YPbO2Cl (I4mm)

This crystal was derived from LaPbO2Cl (I4mm; itself a constructed crystal) by replacing La by Y.

HSE06: hybrid DFT (VASP), gave the structure
r2SCAN: meta-GGA DFT (VASP), relaxed for itself
SevenNet-l3i5: machine-learned potential, relaxed for itself
MVS: meta-GGA DFT (VASP), at the HSE06 geometry

Computing times, on virtual CPUs of a shared Intel Xeon server
Method | k-points | One run
HSE06 (VASP) | 4×4×4 | not given
r2SCAN (VASP) | 7×7×7 | not given
MVS (VASP) | 7×7×7 | not given
MS2 (GPAW) | 7×7×7 | 14 min on 2 CPUs
DD-r2SCANH (VASP) | 4×4×4 | not given
SevenNet-l3i5 | n/a | under 1 s on 1 CPU
One run is the wall time to compute the 5-atom cell from scratch, at fixed geometry with those k-points, plus any analysis of its bands, orbitals and charges, which differs between methods. One run of DD-r2SCANH (VASP) leaves out the run for its permittivity. Semilocal runs correct the energies, forces and stresses of HSE06 (VASP) for a coarse k-mesh, and a single run's time leaves them out.

A machine-learned potential finds that this structure, once disturbed, distorts and gains at least 61 meV per atom. Spin-orbit coupling is left out of the properties listed below, though the crystal holds Pb. MVS is the meta-GGA “made very simple”, a forerunner of SCAN. The HSE06 k-mesh is coarse, which can put its gap about 0.05 eV off.

Tetragonal, I4mm (No. 107), with a = 3.896 Å, c = 13.139 Å
O 4b (0, 1/2, 0.0945)
Cl 2a (0, 0, 0.2971)
Y 2a (0, 0, 0.6728)
Pb 2a (0, 0, 0.9983)

Y has 4 Cl at 3.20 and 4 O at 2.20 Å; Pb has 4 O at 2.32 Å.

Property | Method and value
Band gap (eV) | HSE06 gives 4.28, r2SCAN gives 3.59, MVS gives 4.03
Formation energy (eV/atom) | HSE06 gives −2.406, r2SCAN gives −2.573, SevenNet-l3i5 gives −2.275
Volume per atom (Å³) | HSE06 gives 19.94, r2SCAN gives 19.46, SevenNet-l3i5 gives 20.76
Harmonic-mean electron mass (m_e) | r2SCAN gives 0.548, MVS gives 0.575
Harmonic-mean hole mass (m_e) | MVS gives 2.77
Highest TO phonon at Γ (cm⁻¹) | SevenNet-l3i5 gives 478

In HSE06 the gap is indirect. Local-orbital PBEsol in the program SIESTA disagrees on the harmonic-mean hole mass, giving 1.36 m_e.

At 0 K, PBEsol in the program VASP finds no imaginary vibration at the zone centre, though SevenNet-l3i5 finds almost no stiffness against one strain.